Relaxed structures: amorphous Hf64Si30Ti6 oxide

A learned potential made each cell by melting and quenching, and DFT then relaxed it at 0 K.

A cell of the glass, with its volume free (Hf21O66Si10Ti2), relaxed in r2SCAN+rVV10:
99
Lattice="11.0266 0 0 0 11.0266 0 0 0 11.0266" pbc="T T T"
Hf 1.692 7.431 0.144
O 0.388 0.399 0.238
Hf 9.981 5.064 0.227
O 2.641 2.975 0.433
O 3.253 6.147 0.395
O 8.548 6.411 0.712
Hf 6.93 2.556 0.796
O 0.34 6.26 0.909
O 2.703 9.081 0.891
Hf 4.934 5.668 1.267
O 6.288 7.264 1.296
O 5.289 3.68 1.413
O 2.892 0.417 1.453
O 5.65 1.087 1.474
O 10.043 3.24 1.455
Hf 3.779 2.283 1.846
Si 7.818 7.107 1.98
O 9.556 0.76 2.148
Si 3.189 9.988 2.154
O 8.458 8.57 2.282
O 4.781 9.836 2.513
O 7.857 2.678 2.583
Si 9.437 2.336 2.695
Si 5.616 0.18 2.837
O 4.515 5.743 3.144
O 7.647 6.145 3.236
Hf 8.845 10.241 3.209
O 2.864 3.018 3.38
O 2.366 9.716 3.482
O 7.026 10.854 3.507
O 4.593 1.112 3.695
O 10.478 2.322 3.897
O 2.205 6.829 3.925
Si 3.682 6.365 4.332
O 10.019 6.987 4.52
O 4.444 7.786 4.771
O 9.756 10.209 4.926
O 0.734 4.727 4.99
Hf 3.482 2.25 5.052
Hf 8.374 5.989 5.097
O 9.161 4.162 5.208
Hf 0.733 6.682 5.26
Hf 3.192 9.43 5.282
Ti 10.768 3.336 5.386
O 5.115 3.197 5.611
O 3.697 5.313 5.594
O 2.985 0.33 5.744
O 6.303 5.686 5.861
O 7.7 7.844 5.97
O 1.693 2.483 6.165
O 1.81 8.407 6.176
Si 5.083 4.664 6.256
Hf 5.705 7.749 6.432
O 9.795 1.602 6.497
O 4.705 9.532 6.684
Ti 9.951 10.633 6.678
O 9.239 6.072 7.066
O 0.739 6.256 7.287
O 10.347 8.617 7.351
Hf 2.109 1.062 7.463
O 4.311 6.944 7.539
O 0.603 10.726 7.465
O 10.538 3.783 7.561
O 8.49 10.287 7.661
O 4.005 1.77 7.849
Si 9.398 2.54 7.77
Hf 8.53 7.929 7.845
O 7.973 3.271 7.856
O 5.121 4.55 7.903
Si 10.501 5.425 7.866
Hf 1.161 8.564 8.142
O 6.497 8.552 8.187
O 6.133 0.367 8.544
O 2.717 9.979 8.584
Hf 4.789 9.641 8.827
O 7.491 6.33 8.87
O 9.655 1.568 9.038
Si 4.987 1.437 9.083
Hf 6.866 4.401 9.06
O 2.554 4.31 9.199
Hf 3.818 5.939 9.164
O 2.086 7.079 9.256
O 1.769 1.65 9.405
O 10.233 5.739 9.413
Hf 7.75 10.62 9.568
O 8.48 8.7 9.801
O 5.783 2.622 9.887
O 4.623 7.902 9.887
O 4.133 0.374 10.037
Si 1.832 3.187 10.078
O 0.867 9.086 10.136
O 5.587 5.545 10.317
Hf 6.643 7.643 10.253
O 0.231 3.442 10.386
O 6.251 9.689 10.467
Hf 2.082 10.765 10.558
O 8.062 3.885 10.71
O 8.109 1.013 11.005
Hf 10.117 1.739 10.988

A cell of the glass, with its volume free (Hf21O66Si10Ti2), relaxed in r2SCAN+rVV10:
99
Lattice="10.7633 0 0 0 10.7633 0 0 0 10.7633" pbc="T T T"
Hf 3.244 10.508 0.004
O 7.132 3.882 0.373
O 3.078 8.444 0.369
Hf 10.589 0.858 0.468
Si 7.49 2.301 0.524
O 2.526 5.819 0.69
O 7.372 8.734 0.805
O 1.73 0.409 0.948
O 4.506 3.791 0.95
O 0.346 7.019 1.013
O 8.947 2.029 1.169
Hf 9.044 7.876 1.235
O 9.981 9.641 1.282
O 7.976 5.992 1.609
Hf 6.402 10.208 1.636
O 6.621 1.499 1.687
Hf 5.987 5.104 1.859
Ti 3.06 4.615 2.014
Hf 2.202 7.544 1.992
O 4.326 10.346 2.04
O 4.384 6.468 2.073
O 1.794 3.429 2.261
O 10.603 1.021 2.673
O 7.121 3.73 2.998
O 1.069 8.709 3.1
O 9.602 3.58 3.227
O 8.945 8.076 3.248
Hf 10.325 9.86 3.223
O 8.062 10.624 3.151
Hf 8.238 1.935 3.351
O 4.516 4.411 3.4
O 5.954 9.073 3.406
Hf 8.664 5.308 3.514
O 2.234 5.983 3.451
Si 4.365 9.653 3.512
O 3.487 8.306 3.589
Hf 0.604 2.623 3.655
O 6.412 5.991 3.849
O 10.421 6.022 4.126
Hf 4.491 6.57 4.203
Hf 7.672 9.058 4.614
Si 1.132 5.736 4.703
O 4.208 10.671 4.694
O 1.787 1.653 4.822
O 6.713 1.91 4.781
Hf 5.972 3.805 4.807
O 9.727 1.682 5.007
O 1.26 4.148 5.046
O 9.615 9.867 5.226
O 8.05 4.589 5.268
O 4.432 2.748 5.662
O 3.701 5.556 5.726
O 4.905 7.793 5.949
O 1.43 6.746 5.957
O 7.59 7.573 5.987
O 6.678 10.082 5.96
Si 9.944 0.503 6.114
Hf 5.213 0.838 6.117
Hf 2.504 2.826 6.189
O 0.623 0.277 6.844
O 6.068 4.538 6.756
Hf 7.976 5.783 6.876
O 3.112 0.942 6.954
Hf 3.321 7.055 7.057
O 2.101 8.913 7.057
O 8.887 0.679 7.319
O 9.837 6.128 7.26
Hf 0.192 7.732 7.374
Hf 6.185 8.544 7.448
Si 2.068 10.534 7.475
O 6.108 1.982 7.696
O 1.462 3.354 7.806
O 9.535 8.963 7.794
O 5.058 10.363 7.799
Si 6.242 3.558 8.044
O 7.066 6.831 8.431
O 7.69 4.24 8.536
Si 8.885 10.278 8.472
O 4.586 7.941 8.579
O 3.136 5.909 8.65
O 7.319 9.862 8.71
O 2.213 10.512 9.081
Ti 5.945 0.456 9.184
O 5.09 3.863 9.15
O 0.877 7.377 9.166
Si 1.152 3.492 9.383
O 9.662 10.675 9.776
O 7.281 1.54 9.902
O 0.373 4.855 9.87
O 0.281 2.302 9.988
Hf 7.569 5.641 10.029
O 4.355 1.523 10.109
O 2.596 3.465 10.132
Si 4.138 3.12 10.243
O 9.296 6.696 10.187
Hf 3.968 6.821 10.166
Si 0.186 6.395 10.251
O 5.42 10.155 10.568
O 5.787 6.128 10.741

A cell of the glass, with its volume free (Hf22O68Si10Ti2), relaxed in r2SCAN+rVV10:
102
Lattice="11.0151 0 0 0 11.0151 0 0 0 11.0151" pbc="T T T"
Hf 5.855 4.701 0.078
Hf 9.915 1.301 0.396
O 9.466 7.621 0.46
O 4.915 9.781 0.665
Hf 6.729 1.816 0.848
O 1.274 6.027 0.828
O 3.92 4.639 0.875
O 3.363 7.375 0.938
O 0.921 8.832 1.032
Hf 3.539 2.608 1.119
O 9.889 5.174 1.105
O 5.902 6.45 1.308
O 0.026 2.845 1.515
Hf 7.934 6.639 1.525
O 8.526 2.397 1.842
Hf 4.908 8.172 1.867
O 6.204 3.598 2.01
Hf 10.937 7.324 1.957
O 7.08 8.51 2.01
O 10.169 0.253 2.122
O 4.824 1.385 2.116
O 7.225 0.248 2.182
Hf 2.847 5.748 2.224
O 2.152 1.105 2.443
Ti 9.594 3.95 2.5
Hf 0.969 10.253 2.517
O 2.396 3.723 2.555
O 8.062 4.96 2.939
O 2.844 9.609 2.915
Si 6.967 9.856 2.889
O 9.232 7.129 3.041
O 1.335 6.737 3.314
O 4.256 6.898 3.302
Hf 3.905 0.172 3.388
O 5.442 9.737 3.437
Hf 8.69 1.041 3.538
Hf 0.965 2.513 3.468
O 11.009 4.615 3.493
O 10.904 8.913 3.498
Ti 6.741 3.89 3.76
O 9.966 2.535 3.853
O 8.135 9.932 4.022
O 6.95 2.091 4.276
O 0.515 0.496 4.443
O 5.48 4.928 4.537
Hf 9.283 8.327 4.638
O 2.96 5.475 4.732
Si 4.424 6.136 4.742
Hf 0.958 5.583 4.954
O 3.339 0.858 5.134
O 1.456 3.385 5.287
O 8.856 0.97 5.621
O 7.911 4.069 5.579
O 10.399 6.838 5.577
O 7.733 7.263 5.557
O 5.023 7.333 5.668
Hf 10.614 0.258 6.15
O 9.837 9.379 6.294
Hf 7.237 2.131 6.469
O 10.612 4.47 6.496
Si 6.406 7.429 6.505
Hf 8.818 5.486 6.608
Si 0.765 3.358 6.783
Hf 2.742 0.09 6.85
O 6.315 0.4 6.931
O 1.579 6.567 6.879
O 1.156 9.918 6.911
O 4.165 9.85 7.03
O 0.365 1.839 7.128
O 3.974 5.359 7.137
O 5.826 3.384 7.209
O 6.564 5.98 7.283
Hf 0.119 8.064 7.313
O 6.449 8.745 7.444
Si 5.407 4.831 7.737
Si 5.627 10.165 7.664
O 1.799 4.08 7.823
Si 2.507 5.573 7.848
O 9.306 7.194 7.86
O 8.372 2.253 8.096
O 2.537 1.144 8.49
O 8.662 4.765 8.534
O 5.313 10.541 9.234
Si 8.562 3.304 9.298
O 5.256 5.029 9.3
O 2.622 6.25 9.285
O 0.323 8.061 9.254
O 10.976 5.422 9.571
Hf 9.393 6.526 9.733
O 3.042 9.257 9.807
Si 1.978 1.251 9.991
O 9.977 3.014 10.128
O 0.56 0.611 10.413
Si 4.161 10.282 10.362
O 7.419 3.358 10.463
Hf 1.971 7.735 10.456
O 2.006 2.794 10.626
O 7.67 5.921 10.679
O 8.155 0.828 10.782
O 3.26 0.608 10.856
O 5.121 2.634 10.892
Hf 0.474 4.264 11.013

A cell of the glass, with its volume free (Hf21O66Si10Ti2), relaxed in r2SCAN+rVV10:
99
Lattice="10.7558 0 0 0 10.7558 0 0 0 10.7558" pbc="T T T"
Si 8.679 2.31 -0.001
Si 1.414 4.39 0.013
O 10.254 7.275 0.067
O 1.666 2.804 0.343
O 3.782 6.834 0.444
Hf 8.023 6.998 0.424
Hf 0.6 1.001 0.584
O 4.76 3.676 0.618
O 7.557 1.372 0.696
O 9.823 2.826 1.069
O 3.82 9.145 1.146
Si 4.74 10.504 1.065
O 1.527 5.314 1.293
Hf 7.925 10.247 1.289
O 3.997 1.152 1.416
O 6.459 5.636 1.392
O 9.048 5.702 1.622
O 9.865 0.124 1.713
Ti 0.021 6.669 1.814
O 7.727 8.274 2.148
O 6.024 10.491 2.055
O 1.604 0.223 2.223
Ti 3.629 7.443 2.315
O 10.538 8.264 2.542
Hf 9.302 3.918 2.825
O 1.886 7.163 2.918
O 3.929 5.582 2.966
O 7.348 3.354 3.059
O 5.326 7.755 3.065
O 2.148 3.062 3.152
O 0 5.334 3.222
O 8.093 0.245 3.302
Hf 5.726 4.635 3.301
Si 9.691 0.584 3.357
Hf 3.162 1.436 3.398
O 4.887 2.794 3.433
O 9.966 2.139 3.546
Hf 1.977 4.987 3.52
Si 6.895 7.779 3.466
Hf 6.49 1.458 3.635
O 3.276 8.978 3.568
Hf 1.245 9.299 3.564
O 7.293 6.248 3.958
O 4.872 0.403 4.243
O 10.428 10.295 4.284
O 2.15 0.157 4.744
O 6.794 8.739 4.77
Hf 4.808 9.223 4.823
O 9.222 4.339 4.892
O 5.374 4.552 5.417
O 1.385 4.8 5.368
O 7.153 1.537 5.488
Hf 8.699 6.139 5.52
O 9.527 7.894 5.473
O 4.121 7.241 5.696
O 3.222 2.026 5.789
O 0.559 1.863 5.912
O 1.187 8.633 5.897
Si 1.907 1.052 6.083
Hf 10.723 3.672 6.266
Si 10.385 8.862 6.44
O 4.011 9.635 6.572
Hf 4.607 3.015 6.789
O 7.226 6.058 6.811
Hf 5.24 6.051 6.902
O 9.926 10.339 6.881
Si 7.672 1.816 7.002
Hf 2.866 8.126 7.05
O 8.922 2.868 7.224
O 3.629 4.748 7.27
O 9.671 5.372 7.275
O 1.897 0.327 7.544
O 6.52 2.9 7.487
O 1.275 3.664 7.808
O 7.75 0.554 7.998
O 10.194 8.265 8.008
O 1.654 6.383 8.065
Si 2.257 4.86 8.153
Hf 7.829 4.486 8.262
O 4.345 7.275 8.295
O 4.09 2.345 8.551
O 5.862 5.066 8.744
Hf 9.269 10.272 8.797
Hf 10.386 6.476 8.97
O 2.672 9.044 8.964
Si 1.884 10.457 9.022
O 8.415 6.112 9.404
O 2.779 4.571 9.749
O 0.431 10.237 9.734
O 9.661 1.279 9.91
O 8.002 3.49 9.94
O 0.165 4.759 9.876
Hf 4.484 8.421 10.002
O 2.437 0.675 10.177
O 6.177 7.439 10.334
O 5.196 10.334 10.267
Hf 3.633 2.398 10.427
O 8.362 9.221 10.356
Hf 5.186 5.45 10.639

A cell of the glass, with its volume free (Hf21O66Si10Ti2), relaxed in r2SCAN+rVV10:
99
Lattice="10.539 0 0 0 10.539 0 0 0 10.539" pbc="T T T"
O 3.284 3.822 0.119
Si 4.784 4.37 0.348
O 4.837 5.976 0.325
O 1.608 9.778 0.266
O 0.586 2.204 0.42
O 7.793 7.54 0.422
O 10.167 7.927 0.557
Si 1.207 8.248 0.57
Hf 3.776 10.17 0.603
O 7.392 5.171 0.704
O 4.725 8.357 0.65
O 8.292 2.764 0.763
Ti 9.367 1.268 0.902
Hf 9.32 6.012 0.853
O 5.298 0.746 1.076
O 0.967 5.48 1.062
O 8.153 10.457 1.321
Hf 6.168 7.068 1.44
O 5.424 3.685 1.67
Ti 1.552 2.137 2.11
O 1.648 7.807 2.135
Si 1.763 6.146 2.329
O 0.053 0.798 2.374
Hf 7.376 3.911 2.404
O 2.983 0.362 2.464
O 9.224 4.835 2.471
Hf 4.872 1.834 2.634
O 3.221 5.619 2.698
O 6.604 8.479 2.827
O 6.905 1.927 2.948
O 3.136 2.901 2.855
O 0.599 3.204 3.023
O 6.512 5.892 3.072
O 9.477 9.116 3.281
Hf 7.189 10.409 3.375
Si 10.116 0.008 3.724
O 0.878 6.011 3.707
O 5.154 0.238 3.925
Hf 3.361 4.429 4.33
O 9.051 6.814 4.253
Hf 0.224 7.892 4.314
O 8.854 0.787 4.377
O 5.29 3.626 4.395
O 7.927 3.941 4.429
Hf 10.103 4.424 4.445
Hf 7.148 7.304 4.5
O 0.882 9.972 4.512
Hf 3.172 10.282 4.46
O 2.695 8.267 4.773
O 2.461 1.386 5.139
O 7.316 9.288 5.065
Si 6.57 4.043 5.307
O 1.681 4.076 5.321
O 10.195 2.629 5.574
O 3.642 5.908 5.587
O 5.254 7.916 5.563
Si 3.683 7.479 5.831
O 6.386 5.571 5.875
O 9.575 5.096 6.219
O 0.024 7.832 6.313
O 6.671 0.772 6.383
Hf 1.545 2.458 6.521
O 4.146 10.072 6.457
O 6.785 3.127 6.611
Hf 8.905 1.533 6.674
O 7.69 7.486 6.693
O 4.266 2.75 6.823
Hf 6.314 9.332 6.828
O 9.336 10.134 6.837
Si 5.691 1.926 7.038
Si 6.691 6.357 7.308
O 3.171 7.99 7.332
Si 10.372 9.05 7.381
O 0.144 1.552 7.725
Hf 9.621 6.234 7.73
Si 3.031 9.774 7.688
O 2.678 0.924 7.899
O 1.288 9.594 7.913
O 0.918 5.896 8.053
O 5.621 7.219 8.11
O 7.59 5.423 8.246
O 8.333 2.372 8.421
O 5.45 1.392 8.535
O 1.901 3.223 8.501
O 9.637 8.245 8.61
O 3.466 5.515 8.738
O 7.106 9.492 8.69
Hf 3.85 2.563 8.935
O 3.776 9.464 9.128
Hf 4.008 7.32 9.34
Hf 1.142 0.957 9.382
Hf 7.745 3.804 9.547
Hf 1.76 5.035 9.548
O 5.629 3.734 9.62
O 9.579 5.043 9.678
O 9.765 0.263 9.934
Hf 8.436 9.217 10.061
O 2.099 7.273 10.152
O 2.995 1.324 10.316

A cell of the glass, with its volume free (Hf22O68Si10Ti2), relaxed in r2SCAN+rVV10:
102
Lattice="10.9805 0 0 0 10.9805 0 0 0 10.9805" pbc="T T T"
O 6.699 4.536 0.05
O 8.2 9.338 0.045
Hf 7.604 0.332 0.115
O 6.003 1.915 0.228
O 5.139 7.638 0.218
Si 9.588 3.083 0.462
O 3.078 4.088 0.744
O 2.71 9.196 0.945
O 0.168 8.062 1.118
Hf 6.779 8.355 1.123
O 6.072 10.293 1.243
O 10.125 1.894 1.342
O 8.909 4.217 1.396
Si 7.439 4.886 1.467
Si 1.731 8.126 1.644
O 10.177 10.381 1.63
O 7.687 6.459 1.744
O 7.643 1.137 2.085
O 3.83 1.941 2.084
O 2.337 6.726 2.115
Si 3.066 3.356 2.215
Hf 5.557 1.049 2.33
O 8.452 8.743 2.518
O 6.512 4.293 2.618
O 1.582 3.185 2.833
Ti 10.236 8.891 2.801
Hf 9.391 0.856 3.027
O 6.077 7.858 3.037
O 1.315 9.031 3.015
O 3.851 4.385 3.288
O 3.695 8.446 3.703
Hf 7.942 7.141 3.773
Hf 3.065 6.221 3.908
O 10.015 7.205 3.863
O 5.634 2.236 4.019
O 9.964 2.375 4.065
O 5.474 10.734 4.057
O 10.197 10.078 4.229
Si 2.314 9.041 4.32
Hf 5.81 4.242 4.447
Ti 5.491 8.946 4.41
Hf 0.571 3.398 4.523
O 8.075 0.366 4.729
O 1.512 5.266 4.733
O 7.541 5.448 4.764
O 4.786 6.04 4.963
O 1.786 7.702 5.103
O 7.365 8.624 5.054
O 2.373 10.438 5.068
Hf 6.363 1.191 5.583
O 10.132 4.797 5.648
Hf 0.09 6.609 5.602
O 1.363 2.172 5.785
O 7.142 3.161 5.791
Hf 8.903 9.828 5.827
O 4.761 8.382 5.997
O 9.668 7.886 6.438
Hf 8.28 4.613 6.547
Hf 1.403 0.349 6.621
O 10.36 10.915 6.846
O 5.101 1.966 6.931
O 4.974 4.496 6.869
O 5.679 10.501 6.922
Hf 4.999 6.557 7.018
O 7.089 6.28 7.179
O 7.83 0.762 7.29
O 1.782 9.387 7.408
O 9.547 3.111 7.569
O 0.654 6.172 7.561
Hf 3.883 9.429 7.606
O 3.196 7.33 7.704
O 3.054 0.591 7.786
O 7.967 9.336 7.756
Si 5.201 3.237 7.864
Si 6.895 10.547 7.99
Hf 9.667 1.225 8.217
O 9.201 5.502 8.273
Hf 8.484 7.391 8.305
O 0.675 1.556 8.409
O 5.519 8.177 8.412
Hf 10.858 4.381 8.467
Hf 1.359 7.767 8.619
O 6.613 3.283 8.73
O 1.834 3.968 8.971
O 4.136 3.183 9.112
Hf 2.514 1.905 9.165
O 4.888 5.866 9.224
O 10.211 7.992 9.267
O 6.52 10.955 9.464
O 3.689 9.539 9.555
Si 5.656 7.224 9.741
O 9.452 0.192 9.904
Hf 3.151 5.055 10.04
O 7.283 7.177 9.954
O 1.126 9.598 9.962
O 2.022 6.652 10.129
Si 6.749 3.072 10.348
O 10.509 3.761 10.306
O 8.31 2.438 10.469
Si 2.583 10.068 10.571
O 2.587 0.7 10.706
Hf 10.223 9.432 10.73
